Relaxed structures: I-42d CdSnAs2(101) on F-43m ScPdSb(110)

2 cells of CdSnAs2(101) on 3 of ScPdSb(110), with [010] along [001]; the film is strained by +3.4% and −0.3% in the plane and −1.6% along its normal. The learned potential PET-MAD placed the film on the substrate, for up to three pairs of terminations. DFT then relaxed up to 6 Å on each side of the interface, with the rest of the substrate held and the rest of the film rigid, and the same atoms of each slab alone.

The interface (40 As, 20 Cd, 30 Pd, 30 Sb, 30 Sc and 20 Sn atoms), relaxed in r2SCAN+rVV10:
170
Lattice="0 6.3279 0 -13.4235 0 0 0 0 61.44" pbc="T T F"
Sb -11.178 6.231 6.513
Sb -6.704 6.231 6.513
Sb -2.229 6.231 6.513
Pd -13.418 1.503 6.778
Pd -8.944 1.503 6.778
Pd -4.469 1.503 6.778
Sc -11.181 3.106 6.798
Sc -6.707 3.106 6.798
Sc -2.232 3.106 6.798
Sb -13.422 3.171 8.899
Sb -8.948 3.171 8.899
Sb -4.473 3.171 8.899
Pd -11.186 4.744 8.934
Pd -6.712 4.744 8.934
Pd -2.237 4.744 8.934
Sc -13.421 6.318 8.872
Sc -8.946 6.318 8.872
Sc -4.471 6.318 8.872
Sb -11.186 0 11.14
Sb -6.712 0 11.14
Sb -2.237 0 11.14
Pd -8.949 1.582 11.14
Pd -4.475 1.582 11.14
Pd 0 1.582 11.14
Sc -11.186 3.164 11.14
Sc -6.712 3.164 11.14
Sc -2.237 3.164 11.14
Sc -8.949 0 13.377
Sc -4.475 0 13.377
Sc 0 0 13.377
Sb -8.949 3.164 13.377
Sb -4.475 3.164 13.377
Sb 0 3.164 13.377
Pd -11.186 4.746 13.377
Pd -6.712 4.746 13.377
Pd -2.237 4.746 13.377
Sb -11.186 0 15.614
Sb -6.712 0 15.614
Sb -2.237 0 15.614
Pd -8.949 1.582 15.614
Pd -4.475 1.582 15.614
Pd 0 1.582 15.614
Sc -11.186 3.164 15.614
Sc -6.712 3.164 15.614
Sc -2.237 3.164 15.614
Sc -8.949 0 17.851
Sc -4.475 0 17.851
Sc 0 0 17.851
Sb -8.949 3.164 17.851
Sb -4.475 3.164 17.851
Sb 0 3.164 17.851
Pd -11.186 4.746 17.851
Pd -6.712 4.746 17.851
Pd -2.237 4.746 17.851
Sb -11.186 0 20.089
Sb -6.712 0 20.089
Sb -2.237 0 20.089
Pd -8.949 1.582 20.089
Pd -4.475 1.582 20.089
Pd 0 1.582 20.089
Sc -11.186 3.164 20.089
Sc -6.712 3.164 20.089
Sc -2.237 3.164 20.089
Sb -13.415 3.163 22.296
Sb -4.488 3.166 22.31
Pd -11.165 4.739 22.304
Pd -2.241 4.74 22.289
Pd -6.716 4.75 22.339
Sc -13.409 6.304 22.305
Sc -4.485 6.318 22.323
Sc -8.94 0.01 22.361
Sb -8.928 3.154 22.352
Sb -2.235 0.027 24.478
Pd -13.414 1.543 24.483
Pd -4.485 1.576 24.52
Sc -11.154 3.113 24.536
Sc -2.245 3.158 24.53
Sb -11.167 6.31 24.545
Pd -8.92 1.577 24.636
Sb -6.709 6.325 24.595
Sc -6.708 3.187 24.657
Sb -13.4 3.31 26.541
Pd -2.24 4.813 26.65
Sb -4.46 3.266 26.693
Pd -11.114 4.68 26.667
Sc -4.481 0.078 26.824
Sc -8.965 0.005 26.901
Sc -13.401 0.14 26.896
Sb -8.929 3.195 26.926
Pd -6.722 4.819 26.871
As -11.176 0.205 28.379
As -2.285 0.394 28.439
As -6.517 0.005 28.99
Cd -0.45 2.45 29.108
Cd -4.518 1.894 29.2
Sn -8.491 1.849 29.673
Sn -1.672 4.819 30.121
As -10.408 0.24 30.681
As -3.821 3.541 31.014
Sn -5.96 4.951 31.28
Sn -12.517 1.724 31.371
As -7.85 3.238 31.853
As -1.072 0.121 32.113
Cd -9.877 4.734 32.701
Cd -3.176 1.587 32.755
As -5.285 0.104 33.355
As -11.953 3.258 33.411
Cd -7.276 1.691 34.039
Cd -0.564 4.855 34.039
As -9.296 0.097 34.73
As -2.585 3.261 34.73
Sn -11.312 1.68 35.379
Sn -4.6 4.844 35.379
As -13.328 0.136 36.055
As -6.616 3.299 36.055
Sn -1.942 1.671 36.72
Sn -8.653 4.835 36.72
As -3.97 0.115 37.37
As -10.681 3.279 37.37
Cd -6.012 1.672 38.069
Cd -12.724 4.836 38.069
As -8.043 0.073 38.736
As -1.331 3.237 38.736
Cd -10.051 1.691 39.405
Cd -3.339 4.855 39.405
As -12.072 0.097 40.096
As -5.36 3.261 40.096
Sn -0.664 1.68 40.744
Sn -7.375 4.844 40.744
As -2.68 0.136 41.421
As -9.392 3.299 41.421
Sn -4.717 1.671 42.086
Sn -11.429 4.835 42.086
As -6.745 0.115 42.735
As -0.033 3.279 42.735
Cd -8.788 1.672 43.435
Cd -2.076 4.836 43.435
As -10.818 0.073 44.102
As -4.106 3.237 44.102
Cd -12.827 1.691 44.771
Cd -6.115 4.855 44.771
As -1.424 0.097 45.462
As -8.136 3.261 45.462
Sn -3.439 1.68 46.11
Sn -10.151 4.844 46.11
As -5.456 0.136 46.787
As -12.168 3.299 46.787
Sn -7.493 1.671 47.452
Sn -0.781 4.835 47.452
As -9.521 0.115 48.101
As -2.809 3.279 48.101
Cd -11.563 1.672 48.8
Cd -4.852 4.836 48.8
As -0.148 0.084 49.441
As -6.846 3.206 49.484
Cd -8.874 4.834 50.103
Cd -2.022 1.812 50.207
As -4.116 0.183 50.746
As -10.928 3.293 50.77
Sn -6.212 1.615 51.505
Sn -12.952 4.882 51.47
As -8.27 0.124 52.128
Sn -3.634 4.507 52.29
As -1.398 3.259 52.407
Sn -10.314 1.707 52.803
As -12.479 0.297 53.419
As -5.383 3.069 53.549
Cd -7.7 4.34 53.631
Cd -11.006 4.801 54.403
As -9.464 2.895 54.958

The strained slab of I-42d CdSnAs2(101) alone (40 As, 20 Cd and 20 Sn atoms), relaxed in r2SCAN+rVV10:
80
Lattice="0 6.3279 0 -13.4235 0 0 0 0 40.32" pbc="T T F"
As -2.597 6.009 6.581
Cd -1.062 1.584 7.145
Cd -4.359 1.11 7.94
As -6.688 6.193 8.049
As -13.027 3.408 8.145
Sn -1.767 4.826 8.761
As -10.689 0.053 9.168
Sn -8.44 1.268 9.338
As -3.81 3.239 9.421
Sn -12.57 1.672 10.104
Sn -5.849 4.734 10.078
As -1.161 0.081 10.794
As -7.958 3.312 10.817
Cd -10.067 4.925 11.359
Cd -3.219 1.624 11.457
As -11.937 3.19 12.135
As -5.241 6.314 12.096
Cd -7.243 1.639 12.785
Cd -0.531 4.803 12.785
As -9.264 0.045 13.476
As -2.552 3.209 13.476
Sn -11.279 1.627 14.124
Sn -4.567 4.791 14.124
As -13.295 0.083 14.8
As -6.584 3.247 14.8
Sn -1.909 1.619 15.465
Sn -8.621 4.783 15.465
As -3.937 0.062 16.115
As -10.649 3.226 16.115
Cd -5.979 1.62 16.814
Cd -12.691 4.784 16.814
As -8.01 0.021 17.481
As -1.298 3.185 17.481
Cd -10.018 1.639 18.151
Cd -3.307 4.803 18.151
As -12.039 0.045 18.841
As -5.327 3.209 18.841
Sn -0.631 1.627 19.49
Sn -7.343 4.791 19.49
As -2.647 0.083 20.166
As -9.359 3.247 20.166
Sn -4.685 1.619 20.831
Sn -11.396 4.783 20.831
As -6.712 0.062 21.481
As -0.001 3.226 21.481
Cd -8.755 1.62 22.18
Cd -2.043 4.784 22.18
As -10.785 0.021 22.847
As -4.074 3.185 22.847
Cd -12.794 1.639 23.517
Cd -6.082 4.803 23.517
As -1.391 0.045 24.207
As -8.103 3.209 24.207
Sn -3.406 1.627 24.856
Sn -10.118 4.791 24.856
As -5.423 0.083 25.532
As -12.135 3.247 25.532
Sn -7.46 1.619 26.197
Sn -0.748 4.783 26.197
As -9.488 0.062 26.847
As -2.776 3.226 26.847
Cd -11.53 1.62 27.546
Cd -4.819 4.784 27.546
As -0.115 0.031 28.187
As -6.813 3.154 28.23
Cd -8.841 4.781 28.848
Cd -1.989 1.76 28.952
As -4.083 0.13 29.492
As -10.896 3.24 29.515
Sn -6.18 1.563 30.25
Sn -12.919 4.829 30.215
As -8.237 0.071 30.873
Sn -3.602 4.454 31.036
As -1.365 3.206 31.152
Sn -10.281 1.654 31.548
As -12.447 0.245 32.164
As -5.35 3.016 32.295
Cd -7.667 4.287 32.377
Cd -10.973 4.749 33.148
As -9.431 2.842 33.703
